Relaxed point defects in ZnGa2Se4 (I-4)

Each is one defect in a periodic cell, named by the atoms that it adds and removes. Nearby atoms may have rearranged, and its site needn't be the most stable one. Unless it was free, the lattice is the bulk crystal's, which may come from another functional.

One Se vacancy (Ga16Se31Zn8, charge +2), relaxed in r2SCAN:
55
Lattice="-11.1339 0 0 0 -11.1339 0 -5.567 -5.567 10.9341" pbc="T T T"
Zn -5.594 -11.136 0.022
Zn -5.568 -5.542 0.01
Ga -8.349 -2.754 0.014
Se -1.488 -9.789 1.402
Se -9.609 -6.866 1.411
Se -4.103 -6.926 1.434
Se -7.035 -4.194 1.445
Se -1.474 -4.215 1.432
Se -4.088 -1.34 1.442
Se -7.077 -9.792 1.48
Se -9.665 -1.315 1.477
Ga -11.452 -7.976 2.31
Ga -5.56 -8.372 2.719
Ga -11.115 -2.804 2.704
Ga -5.569 -2.76 2.722
Se -12.598 -12.441 3.972
Se -7.02 -12.426 3.992
Se -4.13 -9.858 3.989
Se -6.981 -6.837 3.977
Se -9.672 -4.269 3.974
Se -4.117 -4.244 3.976
Se -12.56 -6.911 4.079
Ga -5.542 -11.183 5.435
Ga -5.511 -5.541 5.446
Zn -8.272 -2.849 5.4
Zn -2.821 -8.44 5.468
Ga -11.075 -5.539 5.451
Zn -2.819 -2.822 5.464
Ga -11.457 -11.588 5.824
Zn -7.939 -8.016 5.794
Se -9.707 -12.65 6.93
Se -4.234 -12.571 6.92
Se -6.823 -9.769 6.937
Se -12.427 -9.748 6.937
Se -9.811 -7.019 6.913
Se -4.227 -7.008 6.886
Se -6.865 -4.166 6.912
Se -12.432 -4.147 6.885
Ga -13.901 -5.576 8.192
Ga -8.358 -5.553 8.234
Ga -13.961 -11.135 8.275
Ga -8.358 -11.104 8.253
Se -15.352 -15.225 9.448
Se -9.848 -15.231 9.459
Se -12.476 -12.594 9.498
Se -6.925 -12.604 9.488
Se -15.371 -9.59 9.468
Se -9.805 -9.638 9.475
Se -12.48 -7.04 9.484
Se -6.913 -7.036 9.481
Ga -13.899 -13.959 10.897
Ga -8.423 -13.914 10.874
Zn -5.571 -11.067 10.882
Ga -8.357 -8.337 10.927
Zn -16.659 -5.579 10.895

One Se vacancy (Ga16Se31Zn8, charge -2), relaxed in r2SCAN:
55
Lattice="-11.1339 0 0 0 -11.1339 0 -5.567 -5.567 10.9341" pbc="T T T"
Zn -5.564 -11.114 0.036
Zn -0.036 -11.096 0.034
Ga -8.353 -2.75 0.01
Ga -2.777 -2.788 0.002
Ga -2.651 -8.387 0.055
Se -7.042 -9.733 1.448
Se -4.078 -6.936 1.394
Se -9.574 -6.774 1.352
Se -7.009 -4.2 1.425
Se -1.455 -4.183 1.47
Se -4.083 -1.35 1.462
Se -9.671 -1.321 1.468
Se -1.253 -9.652 1.557
Ga -5.559 -2.781 2.744
Ga -5.564 -8.288 2.753
Ga -11.14 -2.744 2.792
Ga -10.647 -8.304 3.025
Se -7.02 -12.472 4.023
Se -4.133 -9.799 4.01
Se -12.539 -6.865 3.98
Se -7.002 -6.918 4.036
Se -9.715 -4.245 4.047
Se -4.114 -4.204 4.049
Se -12.442 -12.364 4.109
Zn -9.342 -9.101 5.038
Ga -5.627 -11.059 5.441
Ga -5.574 -5.614 5.41
Zn -8.358 -13.932 5.525
Zn -13.893 -13.815 5.474
Ga -10.786 -11.039 5.529
Zn -13.835 -8.337 5.453
Ga -11.197 -5.565 5.472
Se -7.222 -9.666 6.605
Se -9.871 -7.068 6.8
Se -4.315 -12.503 6.897
Se -12.484 -9.744 6.926
Se -4.218 -6.995 6.883
Se -6.883 -4.214 6.903
Se -12.463 -4.096 6.932
Se -9.817 -12.74 7.073
Ga -8.331 -11.188 8.148
Ga -8.385 -5.679 8.121
Ga -13.969 -11.073 8.195
Ga -13.924 -5.551 8.193
Se -12.503 -12.573 9.432
Se -9.69 -15.292 9.539
Se -15.346 -15.227 9.493
Se -6.863 -12.565 9.497
Se -9.751 -9.681 9.473
Se -15.389 -9.569 9.469
Se -12.48 -7.003 9.507
Se -6.911 -7.047 9.491
Ga -13.917 -13.854 10.919
Zn -16.684 -11.073 10.93
Zn -11.125 -11.147 10.897

One Se vacancy (Ga16Se31Zn8, charge -1, atomic moments summing to 0.6 μB), relaxed in r2SCAN:
55
Lattice="-11.1339 0 0 0 -11.1339 0 -5.567 -5.567 10.9341" pbc="T T T"
Zn -11.143 -11.109 0.022
Zn -5.55 -11.113 0.025
Zn -11.109 -5.54 0.025
Ga -8.333 -2.752 0.006
Ga -2.765 -2.788 0.007
Ga -2.665 -8.373 0.052
Se -9.591 -6.859 1.418
Se -4.08 -6.943 1.419
Se -7.01 -4.205 1.43
Se -7.035 -9.758 1.454
Se -1.441 -4.185 1.478
Se -4.078 -1.355 1.458
Se -9.653 -1.322 1.465
Se -1.286 -9.701 1.554
Ga -5.551 -2.787 2.742
Ga -5.576 -8.306 2.756
Ga -11.122 -2.739 2.779
Ga -10.779 -8.366 3.008
Se -7.01 -12.468 4.016
Se -4.127 -9.802 4.009
Se -7.05 -6.951 4.038
Se -12.527 -6.888 3.986
Se -9.709 -4.245 4.04
Se -12.469 -12.342 4.064
Se -4.119 -4.224 4.051
Zn -9.213 -8.963 5.091
Ga -5.623 -11.061 5.432
Ga -5.602 -5.625 5.41
Zn -8.347 -13.93 5.502
Zn -13.9 -13.821 5.469
Ga -10.896 -10.998 5.475
Zn -13.881 -8.328 5.455
Ga -11.184 -5.549 5.471
Se -7.216 -9.656 6.618
Se -9.866 -7.046 6.814
Se -4.296 -12.489 6.895
Se -12.458 -9.701 6.915
Se -4.235 -6.99 6.893
Se -6.885 -4.201 6.899
Se -12.467 -4.098 6.922
Se -9.821 -12.634 6.977
Ga -8.361 -5.665 8.14
Ga -8.339 -11.155 8.179
Ga -13.926 -11.099 8.198
Ga -13.927 -5.549 8.198
Se -9.692 -15.272 9.522
Se -15.357 -15.215 9.483
Se -12.484 -12.595 9.455
Se -6.869 -12.57 9.49
Se -9.763 -9.667 9.489
Se -15.356 -9.617 9.487
Se -6.897 -7.053 9.493
Se -12.47 -7.003 9.496
Ga -13.912 -13.891 10.927
Zn -11.118 -11.149 10.917

One Zn vacancy (Ga16Se32Zn7, charge -1, atomic moments summing to 0.7 μB), relaxed in r2SCAN:
55
Lattice="-11.1339 0 0 0 -11.1339 0 -5.567 -5.567 10.9341" pbc="T T T"
Zn -5.566 -11.134 0.007
Ga -2.774 -8.37 0.021
Zn -5.564 -5.552 -0.001
Ga -8.371 -2.748 0.045
Se -1.423 -9.808 1.348
Se -9.816 -1.34 1.292
Se -7.03 -9.767 1.44
Se -9.65 -6.925 1.433
Se -4.101 -6.912 1.441
Se -1.479 -4.236 1.444
Se -4.098 -1.369 1.449
Se -7.029 -4.209 1.452
Ga -11.163 -8.378 2.658
Ga -5.568 -8.346 2.723
Ga -11.099 -2.774 2.678
Ga -5.567 -2.784 2.742
Se -12.561 -12.462 4.005
Se -7.011 -12.44 4.02
Se -9.713 -9.822 3.994
Se -4.115 -9.802 4.019
Se -12.556 -6.883 4.001
Se -6.995 -6.882 4.027
Se -9.696 -4.25 4.018
Se -4.139 -4.251 4.04
Ga -11.133 -11.142 5.441
Ga -5.552 -11.133 5.464
Zn -8.37 -8.36 5.452
Zn -13.901 -8.323 5.475
Ga -11.124 -5.573 5.458
Ga -5.562 -5.576 5.492
Zn -13.887 -2.793 5.472
Zn -8.334 -2.81 5.476
Se -9.8 -12.557 6.894
Se -4.236 -12.566 6.907
Se -12.449 -9.719 6.897
Se -6.878 -9.686 6.912
Se -9.809 -7 6.909
Se -4.231 -6.989 6.932
Se -12.445 -4.159 6.912
Se -6.891 -4.168 6.935
Ga -13.912 -11.134 8.216
Ga -8.345 -11.131 8.208
Ga -8.342 -5.609 8.273
Ga -13.936 -5.525 8.279
Se -9.801 -15.218 9.485
Se -12.465 -12.592 9.489
Se -6.919 -12.602 9.482
Se -15.343 -9.662 9.486
Se -9.79 -9.659 9.472
Se -12.477 -7.047 9.5
Se -15.37 -15.28 9.561
Se -6.895 -6.963 9.607
Ga -13.941 -13.941 10.878
Zn -16.694 -11.135 10.933
Ga -8.331 -8.35 10.907

One Ga vacancy (Ga15Se32Zn8, charge -3), relaxed in r2SCAN:
55
Lattice="-11.1339 0 0 0 -11.1339 0 -5.567 -5.567 10.9341" pbc="T T T"
Ga -2.742 -8.354 0.005
Ga -8.388 -2.784 0.001
Zn -11.132 -11.132 0.059
Se -7.035 -9.77 1.431
Se -9.666 -6.894 1.42
Se -4.117 -6.934 1.421
Se -1.477 -4.25 1.42
Se -7.011 -4.2 1.42
Se -4.092 -1.362 1.432
Se -1.433 -9.742 1.48
Se -9.696 -1.399 1.473
Ga -11.018 -8.367 2.836
Ga -5.569 -8.359 2.751
Ga -11.248 -2.776 2.823
Ga -5.568 -2.767 2.752
Se -7.012 -12.454 4.018
Se -4.133 -9.808 4.025
Se -12.57 -6.87 4.024
Se -6.993 -6.873 4.022
Se -9.701 -4.264 4.023
Se -4.139 -4.244 4.026
Se -12.488 -12.435 4.085
Se -9.767 -9.833 4.097
Zn -13.867 -13.829 5.386
Zn -8.4 -8.422 5.39
Ga -5.571 -11.133 5.466
Ga -11.135 -5.566 5.466
Ga -5.564 -5.563 5.465
Zn -8.457 -13.858 5.554
Zn -13.809 -8.414 5.553
Se -9.864 -12.446 6.811
Se -12.413 -9.82 6.831
Se -4.256 -12.562 6.906
Se -6.876 -9.702 6.908
Se -9.798 -6.99 6.914
Se -4.238 -6.991 6.893
Se -12.469 -4.141 6.911
Se -6.896 -4.145 6.896
Ga -8.389 -11.234 8.103
Ga -13.895 -11.029 8.115
Ga -13.914 -5.573 8.195
Ga -8.362 -5.554 8.2
Se -15.351 -15.248 9.504
Se -9.784 -15.207 9.49
Se -12.519 -12.585 9.457
Se -6.903 -12.605 9.491
Se -9.764 -9.681 9.455
Se -15.382 -9.646 9.489
Se -12.491 -7.039 9.501
Se -6.928 -7.012 9.512
Zn -11.126 -16.694 10.932
Ga -13.918 -13.883 10.926
Zn -11.136 -11.138 10.88
Zn -5.568 -11.133 10.917
Ga -8.357 -8.389 10.925

One Ga vacancy (Ga15Se32Zn8, charge -2, atomic moments summing to 0.6 μB), relaxed in r2SCAN:
55
Lattice="-11.1339 0 0 0 -11.1339 0 -5.567 -5.567 10.9341" pbc="T T T"
Ga -2.753 -8.356 0.011
Ga -8.384 -2.788 0.006
Zn -11.13 -11.132 0.052
Se -7.054 -9.783 1.44
Se -9.668 -6.918 1.436
Se -4.118 -6.934 1.429
Se -7.02 -4.21 1.425
Se -1.456 -4.231 1.428
Se -4.096 -1.361 1.429
Se -1.445 -9.761 1.48
Se -9.687 -1.384 1.474
Ga -5.573 -8.361 2.745
Ga -5.569 -2.775 2.741
Ga -11.059 -8.374 2.834
Ga -11.219 -2.765 2.831
Se -7.004 -12.459 4.024
Se -4.132 -9.811 4.018
Se -12.571 -6.865 4.023
Se -7.006 -6.88 4.015
Se -9.694 -4.262 4.031
Se -4.147 -4.253 4.021
Se -12.51 -12.432 4.089
Se -9.772 -9.847 4.143
Zn -2.751 -13.852 5.387
Zn -8.368 -8.405 5.424
Ga -5.566 -11.134 5.463
Zn -13.862 -8.374 5.528
Ga -11.131 -5.563 5.471
Ga -5.577 -5.563 5.461
Zn -8.433 -13.873 5.554
Se -9.846 -12.369 6.735
Se -12.414 -9.749 6.831
Se -4.256 -12.57 6.903
Se -6.85 -9.696 6.918
Se -9.805 -6.999 6.916
Se -4.257 -6.989 6.902
Se -12.464 -4.135 6.906
Se -6.89 -4.14 6.909
Ga -8.369 -11.206 8.115
Ga -13.885 -11.067 8.099
Ga -13.918 -5.565 8.188
Ga -8.358 -5.563 8.201
Se -15.352 -15.244 9.496
Se -9.785 -15.216 9.49
Se -12.503 -12.587 9.456
Se -6.911 -12.611 9.488
Se -15.353 -9.671 9.48
Se -9.763 -9.682 9.46
Se -12.502 -7.053 9.483
Se -6.927 -7.016 9.513
Ga -13.918 -13.891 10.921
Zn -11.133 -11.136 10.891
Zn -5.563 -11.143 10.92
Ga -8.351 -8.386 10.93
Zn -11.139 -5.577 10.927

One interstitial Se atom (Ga16Se33Zn8, charge -2), loosely relaxed in r2SCAN:
57
Lattice="-11.1339 0 0 0 -11.1339 0 -5.567 -5.567 10.9341" pbc="T T T"
Ga -2.723 -8.409 0.015
Ga -8.088 -2.92 0.127
Ga -2.612 -2.697 0.05
Zn -5.637 -5.548 0.155
Se -5.873 -2.119 0.658
Se -7.033 -9.796 1.361
Se -1.364 -4.288 1.414
Se -9.633 -1.429 1.41
Se -1.391 -9.815 1.458
Se -4.075 -7.008 1.455
Se -9.66 -6.946 1.456
Se -3.361 -1.118 1.536
Se -7.345 -4.803 1.743
Ga -11.106 -8.367 2.738
Ga -5.565 -8.433 2.707
Ga -11.129 -2.783 2.7
Ga -5.997 -3.046 2.802
Se -12.521 -12.352 3.95
Se -4.21 -4.201 3.892
Se -7.027 -7.041 4.045
Se -12.562 -6.9 4.033
Se -7.117 -12.458 4.12
Se -4.16 -9.877 4.055
Se -9.669 -9.837 4.052
Se -9.746 -4.221 4.101
Zn -2.849 -13.8 5.259
Ga -5.607 -5.576 5.324
Ga -11.101 -11.175 5.495
Ga -5.613 -11.172 5.506
Zn -8.354 -8.42 5.547
Zn -2.787 -8.364 5.472
Ga -11.18 -5.561 5.507
Zn -8.435 -13.895 5.587
Se -12.538 -3.971 6.725
Se -4.289 -6.918 6.772
Se -6.872 -4.173 6.847
Se -4.221 -12.572 6.892
Se -12.437 -9.717 6.906
Se -9.79 -6.988 6.921
Se -9.852 -12.561 7.043
Se -6.876 -9.748 6.991
Ga -14.065 -5.336 7.992
Ga -13.881 -11.146 8.209
Ga -8.257 -5.628 8.205
Ga -8.374 -11.131 8.324
Se -12.644 -6.812 8.972
Se -6.746 -7.111 9.349
Se -9.692 -15.229 9.416
Se -15.444 -15.133 9.474
Se -12.45 -12.617 9.5
Se -6.885 -12.62 9.511
Se -15.235 -9.653 9.504
Se -9.747 -9.666 9.63
Zn -11.308 -5.496 10.606
Ga -13.931 -13.907 10.913
Zn -16.595 -11.139 10.897
Zn -16.647 -5.641 10.897

One interstitial Se atom (Ga16Se33Zn8, charge -1, atomic moments summing to 0.7 μB), relaxed in r2SCAN:
57
Lattice="-11.1339 0 0 0 -11.1339 0 -5.567 -5.567 10.9341" pbc="T T T"
Ga -8.1 -2.818 0.044
Zn -5.607 -5.557 0.126
Se -5.668 -2.12 0.829
Se -7.052 -9.788 1.388
Se -1.392 -9.819 1.416
Se -9.676 -6.957 1.446
Se -1.367 -4.257 1.43
Se -9.61 -1.395 1.407
Se -3.4 -1.023 1.397
Se -4.077 -7.001 1.451
Se -7.369 -4.707 1.629
Ga -11.112 -8.383 2.734
Ga -5.573 -8.412 2.715
Ga -11.08 -2.791 2.709
Ga -6.056 -3.079 2.923
Se -4.22 -4.223 3.932
Se -12.51 -12.4 3.964
Se -4.172 -9.881 4.035
Se -9.674 -9.846 4.037
Se -7.043 -6.981 4.01
Se -12.568 -6.904 4.006
Se -9.717 -4.241 4.103
Se -7.161 -12.459 4.156
Zn -2.822 -2.713 5.315
Zn -2.784 -8.377 5.441
Ga -5.613 -5.591 5.368
Ga -11.11 -11.156 5.486
Ga -5.609 -11.174 5.505
Zn -8.358 -8.404 5.516
Ga -11.166 -5.59 5.484
Zn -8.462 -13.908 5.629
Se -4.28 -6.965 6.784
Se -12.52 -4.057 6.775
Se -4.222 -12.579 6.89
Se -12.449 -9.716 6.895
Se -9.806 -7.009 6.923
Se -6.878 -4.175 6.875
Se -9.888 -12.546 7.044
Se -6.878 -9.736 6.962
Ga -14.061 -5.417 8.027
Ga -13.895 -11.143 8.206
Ga -8.281 -5.628 8.205
Ga -8.371 -11.119 8.295
Se -12.645 -6.884 9.133
Se -6.727 -7.099 9.322
Se -9.727 -15.219 9.395
Se -15.422 -15.143 9.451
Se -12.45 -12.611 9.494
Se -6.895 -12.618 9.493
Se -15.262 -9.653 9.492
Se -9.733 -9.647 9.616
Zn -11.305 -5.457 10.671
Ga -8.313 -13.968 10.923
Ga -13.927 -13.904 10.902
Zn -16.622 -11.136 10.893
Ga -8.127 -8.277 10.927
Zn -16.626 -5.627 10.871

One interstitial Zn atom (Ga16Se32Zn9, charge +2), relaxed in r2SCAN:
57
Lattice="-11.1339 0 0 0 -11.1339 0 -5.567 -5.567 10.9341" pbc="T T T"
Se -9.723 -7.003 1.329
Se -6.903 -4.159 1.331
Se -7 -9.807 1.439
Se -1.426 -9.801 1.431
Se -4.03 -6.932 1.439
Se -1.449 -4.229 1.44
Se -9.611 -1.35 1.436
Se -4.057 -1.364 1.431
Ga -5.46 -8.424 2.659
Zn -8.31 -5.589 2.726
Ga -11.15 -2.737 2.655
Ga -11.149 -8.416 2.799
Ga -5.478 -2.745 2.794
Se -12.548 -12.447 4.001
Se -6.972 -12.429 3.995
Se -9.651 -9.858 4.002
Se -4.07 -9.846 4.01
Se -12.551 -6.875 4
Se -4.076 -4.286 3.995
Se -6.885 -6.998 4.11
Se -9.732 -4.166 4.108
Zn -8.222 -13.852 5.53
Ga -11.1 -11.161 5.46
Ga -5.515 -11.14 5.459
Zn -8.384 -8.451 5.536
Zn -13.878 -8.372 5.469
Ga -11.143 -5.65 5.518
Ga -5.47 -5.517 5.517
Zn -13.871 -2.8 5.454
Se -9.776 -12.579 6.911
Se -4.211 -12.588 6.892
Se -12.397 -9.718 6.9
Se -6.832 -9.727 6.915
Se -9.774 -7.021 6.932
Se -4.205 -7.01 6.909
Se -12.405 -4.152 6.906
Se -6.831 -4.146 6.933
Ga -13.879 -11.149 8.162
Ga -8.312 -11.146 8.198
Ga -13.877 -5.575 8.196
Ga -8.308 -5.579 8.223
Se -12.427 -12.615 9.446
Se -15.33 -9.669 9.432
Se -15.316 -15.226 9.459
Se -9.754 -15.234 9.473
Se -6.871 -12.625 9.46
Se -9.751 -9.658 9.453
Se -12.443 -7.056 9.467
Se -6.866 -7.051 9.483
Zn -5.606 -11.066 10.849
Ga -13.804 -13.98 10.857
Ga -8.296 -13.938 10.909
Zn -11.011 -11.215 10.854
Ga -8.321 -8.358 10.911
Ga -13.951 -8.314 10.853
Zn -16.657 -5.562 10.914
Zn -11.089 -5.587 10.913

One interstitial Ga atom (Ga17Se32Zn8, charge +3), loosely relaxed in r2SCAN:
57
Lattice="-11.1339 0 0 0 -11.1339 0 -5.567 -5.567 10.9341" pbc="T T T"
Se -9.706 -6.983 1.344
Se -6.915 -4.175 1.333
Se -7.008 -9.815 1.441
Se -1.413 -9.795 1.431
Se -4.016 -6.928 1.445
Se -1.455 -4.241 1.436
Se -4.064 -1.368 1.427
Se -9.603 -1.339 1.436
Ga -5.448 -8.436 2.623
Ga -11.168 -2.721 2.611
Ga -8.309 -5.577 2.731
Ga -11.164 -8.43 2.833
Ga -5.462 -2.725 2.823
Se -12.54 -12.462 4.003
Se -6.976 -12.421 3.992
Se -9.646 -9.87 3.996
Se -4.083 -9.834 4.014
Se -12.558 -6.869 3.998
Se -4.073 -4.289 3.992
Se -6.9 -6.986 4.103
Se -9.722 -4.174 4.101
Ga -11.099 -11.168 5.462
Ga -5.519 -11.134 5.467
Zn -13.881 -8.372 5.471
Ga -11.161 -5.686 5.545
Ga -5.455 -5.484 5.54
Zn -13.868 -2.803 5.46
Zn -8.195 -13.82 5.556
Zn -8.418 -8.484 5.56
Se -9.785 -12.588 6.918
Se -4.213 -12.589 6.888
Se -12.395 -9.717 6.893
Se -6.829 -9.716 6.924
Se -9.769 -7.028 6.946
Se -4.215 -7.013 6.909
Se -12.395 -4.151 6.91
Se -6.835 -4.138 6.944
Ga -13.878 -11.149 8.149
Ga -8.314 -11.148 8.197
Ga -13.879 -5.576 8.194
Ga -8.306 -5.578 8.238
Se -12.417 -12.617 9.425
Se -15.338 -9.664 9.409
Se -15.31 -15.217 9.462
Se -9.756 -15.232 9.478
Se -6.865 -12.623 9.462
Se -9.761 -9.663 9.454
Se -12.442 -7.064 9.465
Se -6.867 -7.057 9.488
Ga -13.767 -13.991 10.833
Zn -10.988 -11.253 10.838
Zn -5.618 -11.039 10.825
Ga -13.986 -8.296 10.824
Ga -8.289 -13.94 10.908
Ga -8.328 -8.361 10.907
Zn -16.656 -5.561 10.908
Zn -11.091 -5.589 10.91

One interstitial Ga atom (Ga17Se32Zn8, charge +1), relaxed in r2SCAN:
57
Lattice="-11.1339 0 0 0 -11.1339 0 -5.567 -5.567 10.9341" pbc="T T T"
Se -4.281 -7.184 1.292
Se -1.222 -4.062 1.302
Se -7.108 -9.848 1.438
Se -1.445 -9.816 1.445
Se -9.629 -6.939 1.447
Se -9.612 -1.279 1.44
Se -4.097 -1.309 1.45
Se -7.085 -4.191 1.459
Ga -3.707 -4.718 1.817
Ga -11.139 -8.342 2.717
Ga -5.647 -2.691 2.729
Ga -5.661 -8.494 2.808
Ga -11.015 -2.689 2.8
Se -12.56 -12.423 4.017
Se -7.065 -12.382 4.039
Se -4.129 -9.873 4.031
Se -9.715 -9.81 4.011
Se -7.016 -6.892 4.01
Se -12.606 -6.85 3.953
Se -9.663 -4.255 4.025
Se -4.264 -4.084 4.277
Zn -2.779 -8.345 5.425
Ga -11.147 -5.569 5.426
Zn -8.354 -13.907 5.491
Ga -11.125 -11.112 5.475
Ga -5.575 -11.14 5.495
Zn -8.368 -8.369 5.471
Zn -13.808 -13.815 5.591
Ga -5.631 -5.654 5.554
Se -9.827 -12.559 6.922
Se -12.447 -9.678 6.889
Se -6.881 -9.699 6.925
Se -9.851 -7.014 6.871
Se -4.224 -7.033 6.922
Se -12.412 -4.159 6.927
Se -6.917 -4.16 6.929
Se -4.25 -12.538 6.952
Ga -13.92 -11.086 8.19
Ga -8.353 -11.132 8.191
Ga -13.909 -5.573 8.203
Ga -8.408 -5.577 8.17
Se -15.36 -15.222 9.443
Se -9.798 -9.632 9.415
Se -6.924 -7.003 9.441
Se -9.81 -15.234 9.455
Se -12.506 -12.594 9.454
Se -6.916 -12.603 9.486
Se -15.36 -9.631 9.462
Se -12.473 -7.05 9.474
Zn -11.23 -11.059 10.847
Zn -11.154 -16.689 10.921
Ga -8.284 -14.03 10.865
Ga -13.917 -13.936 10.906
Zn -16.583 -11.207 10.868
Ga -13.937 -8.323 10.921
Ga -8.377 -8.278 10.863
Zn -16.681 -5.564 10.901

One interstitial Ga atom (Ga17Se32Zn8, charge +2, atomic moments summing to 0.7 μB), relaxed in r2SCAN:
57
Lattice="-11.1339 0 0 0 -11.1339 0 -5.567 -5.567 10.9341" pbc="T T T"
Se -4.294 -7.083 1.284
Se -1.258 -4.03 1.258
Se -7.115 -9.821 1.422
Se -1.483 -9.793 1.421
Se -9.651 -6.913 1.419
Se -7.075 -4.198 1.432
Se -9.622 -1.27 1.414
Se -4.105 -1.328 1.437
Ga -11.083 -8.402 2.637
Ga -2.847 -5.474 2.636
Ga -5.665 -2.693 2.659
Ga -5.697 -8.448 2.793
Ga -11.034 -2.648 2.786
Se -12.586 -12.391 3.986
Se -7.057 -12.399 4.004
Se -9.696 -9.811 4.009
Se -4.156 -9.845 3.995
Se -7.053 -6.849 3.985
Se -9.685 -4.241 3.988
Se -12.506 -6.97 4.09
Se -4.294 -4.078 4.197
Zn -8.366 -13.889 5.462
Zn -13.835 -13.786 5.545
Ga -11.146 -11.095 5.458
Ga -5.598 -11.132 5.465
Zn -2.894 -8.418 5.512
Zn -8.381 -8.324 5.462
Ga -5.674 -5.637 5.54
Ga -11.094 -5.476 5.496
Se -9.845 -12.544 6.894
Se -4.271 -12.537 6.919
Se -12.46 -9.675 6.899
Se -6.902 -9.681 6.894
Se -9.857 -6.986 6.895
Se -4.27 -6.998 6.926
Se -12.455 -4.116 6.917
Se -6.926 -4.128 6.914
Ga -13.935 -11.096 8.184
Ga -8.372 -11.114 8.163
Ga -13.929 -5.555 8.205
Ga -8.405 -5.548 8.186
Se -15.383 -15.205 9.437
Se -12.506 -12.594 9.439
Se -6.935 -12.593 9.449
Se -15.37 -9.614 9.439
Se -6.942 -7.012 9.436
Se -9.841 -15.207 9.451
Se -9.814 -9.645 9.45
Se -12.482 -7.028 9.462
Ga -8.309 -13.99 10.834
Zn -16.601 -11.203 10.811
Zn -11.246 -11.053 10.839
Ga -8.425 -8.265 10.838
Zn -11.163 -16.677 10.919
Ga -13.924 -13.922 10.883
Ga -13.939 -8.317 10.9
Zn -5.571 -5.563 10.884

Se in place of one Ga atom (Ga15Se33Zn8, charge +1), relaxed in r2SCAN:
56
Lattice="-11.1339 0 0 0 -11.1339 0 -5.567 -5.567 10.9341" pbc="T T T"
Ga -2.784 -8.359 0.007
Ga -8.351 -8.349 0
Zn -5.562 -5.57 0.029
Ga -2.784 -2.776 0.004
Se -1.448 -9.78 1.447
Se -9.652 -6.881 1.417
Se -7.043 -4.214 1.446
Se -1.484 -4.24 1.435
Se -9.666 -1.363 1.436
Se -4.112 -1.352 1.443
Se -7.046 -9.781 1.463
Se -4.087 -6.93 1.455
Ga -5.555 -8.351 2.745
Ga -11.112 -8.317 2.69
Ga -11.112 -2.836 2.682
Ga -5.58 -2.784 2.734
Se -12.665 -12.537 3.907
Se -9.534 -9.764 3.877
Se -7.008 -12.441 4.027
Se -4.124 -9.825 4.037
Se -12.555 -6.903 4.022
Se -6.993 -6.856 3.993
Se -9.7 -4.262 4.019
Se -4.143 -4.263 4.005
Zn -8.322 -2.815 5.449
Se -11.153 -11.113 5.463
Ga -5.564 -11.136 5.475
Zn -8.311 -8.306 5.462
Zn -2.82 -8.318 5.478
Ga -11.135 -5.576 5.465
Ga -5.575 -5.558 5.457
Zn -2.82 -2.829 5.481
Se -4.24 -12.563 6.915
Se -6.892 -9.709 6.912
Se -9.812 -7.005 6.904
Se -4.273 -6.979 6.924
Se -12.448 -4.14 6.904
Se -6.878 -4.137 6.926
Se -9.811 -12.624 6.988
Se -12.503 -9.601 7.074
Ga -13.927 -5.555 8.203
Ga -8.352 -5.572 8.205
Ga -13.964 -11.153 8.273
Ga -8.333 -11.099 8.256
Se -15.357 -15.22 9.486
Se -9.788 -15.216 9.473
Se -12.477 -12.602 9.501
Se -6.923 -12.63 9.471
Se -9.802 -9.653 9.501
Se -15.394 -9.64 9.483
Se -12.492 -7.042 9.471
Se -6.922 -7.04 9.487
Zn -5.584 -11.142 10.911
Ga -13.92 -8.358 10.927
Zn -11.151 -5.566 10.925
Zn -5.567 -5.569 10.925

Zn in place of one Se atom (Ga16Se31Zn9, charge +2), relaxed in r2SCAN:
56
Lattice="-11.1339 0 0 0 -11.1339 0 -5.567 -5.567 10.9341" pbc="T T T"
Zn -5.595 -5.551 0.03
Ga -2.8 -2.766 0.018
Ga -2.767 -8.335 0.074
Zn -11.143 -5.574 0.061
Se -7.032 -9.71 1.382
Se -9.638 -6.945 1.432
Se -9.781 -1.335 1.395
Se -1.451 -9.803 1.464
Se -4.119 -6.888 1.483
Se -7.082 -4.174 1.463
Se -1.51 -4.216 1.474
Se -4.113 -1.308 1.461
Ga -5.64 -2.698 2.692
Ga -10.751 -8.72 2.767
Ga -5.56 -8.306 2.777
Ga -11.191 -2.816 2.772
Zn -8.961 -10.522 2.856
Se -12.632 -12.405 3.992
Se -7.124 -12.335 4.034
Se -4.157 -9.82 4.009
Se -12.302 -7.152 3.953
Se -7.04 -6.815 3.993
Se -9.711 -4.25 3.997
Se -4.208 -4.155 4
Zn -13.87 -8.341 5.393
Ga -11.135 -5.634 5.405
Zn -2.843 -13.919 5.488
Ga -5.574 -11.088 5.482
Ga -5.569 -5.505 5.459
Zn -8.376 -2.822 5.453
Ga -11.444 -11.466 5.787
Zn -8.018 -8.014 5.801
Se -4.221 -6.984 6.826
Se -12.454 -4.177 6.832
Se -4.287 -12.536 6.923
Se -6.905 -4.113 6.922
Se -9.765 -12.588 6.955
Se -12.46 -9.692 6.952
Se -6.878 -9.728 6.983
Se -9.835 -6.986 6.961
Ga -13.939 -5.549 8.167
Ga -13.986 -11.099 8.259
Ga -8.381 -11.099 8.321
Ga -8.389 -5.511 8.252
Se -15.375 -15.211 9.434
Se -12.477 -12.568 9.448
Se -9.814 -15.167 9.524
Se -6.927 -12.592 9.526
Se -15.406 -9.609 9.519
Se -9.842 -9.618 9.513
Se -12.497 -7.017 9.464
Se -6.953 -7.044 9.454
Zn -5.678 -16.63 10.841
Ga -13.966 -13.838 10.842
Ga -13.897 -8.335 10.907
Zn -11.112 -5.592 10.893
